Relaxed point defects in CuCd2InS4 (I-4)

Each is one defect in a periodic cell, named by the atoms that it adds and removes. Nearby atoms may have rearranged, and its site needn't be the most stable one. Unless it was free, the lattice is the bulk crystal's, which may come from another functional.

S in place of one Cd atom (Cd11Cu6In6S25, charge +2), loosely relaxed in r2SCAN+rVV10:
48
Lattice="2.8495 -8.5485 -5.6395 2.8495 8.5485 -5.6395 8.5485 -2.8495 5.6395" pbc="T T T"
Cd 5.708 -2.801 -8.378
Cd 5.668 2.884 -8.44
In 8.523 -0.006 -8.348
S 7.254 -4.271 -7.003
S 9.869 -1.505 -6.922
S 4.167 4.264 -6.949
S 4.092 -1.475 -6.813
S 7.222 1.595 -6.823
S 5.488 0.252 -5.701
Cd 5.709 -5.759 -5.625
Cu 8.605 -2.953 -5.644
Cd 11.437 -0.002 -5.599
Cu 8.573 2.874 -5.575
S 4.254 1.529 -4.609
S 7.259 -1.698 -4.369
S 4.204 -4.189 -4.319
S 9.958 -4.21 -4.298
S 12.939 -1.573 -4.273
S 9.906 1.534 -4.274
S 7.202 4.229 -4.308
S 7.161 -7.29 -4.238
S 4.172 7.306 -4.236
In 5.705 -2.863 -2.864
Cd 2.836 -0.088 -2.875
Cd 8.483 -0.065 -2.899
Cd 8.549 -5.718 -2.83
In 11.391 -2.838 -2.816
In 5.805 2.879 -2.825
In 11.362 2.868 -2.792
S 10.128 -7.067 -1.363
S 6.954 -4.402 -1.36
S 10.057 -1.36 -1.35
S 4.43 -1.329 -1.385
S 1.354 1.323 -1.401
S 6.973 1.303 -1.358
S 10.108 4.378 -1.306
Cu 11.344 0.046 -0.103
Cu 11.368 -5.753 0.003
Cd 8.488 -2.874 -0.026
Cd 2.84 -2.737 0.02
Cu 0.048 0.034 -0.026
Cu 5.651 0.017 0.013
Cd 8.591 2.784 -0.036
S 9.999 -4.433 1.301
S 7.038 -1.277 1.303
S 10.116 1.298 1.377
Cd 5.732 -2.798 2.842
In 8.565 -0.028 2.787
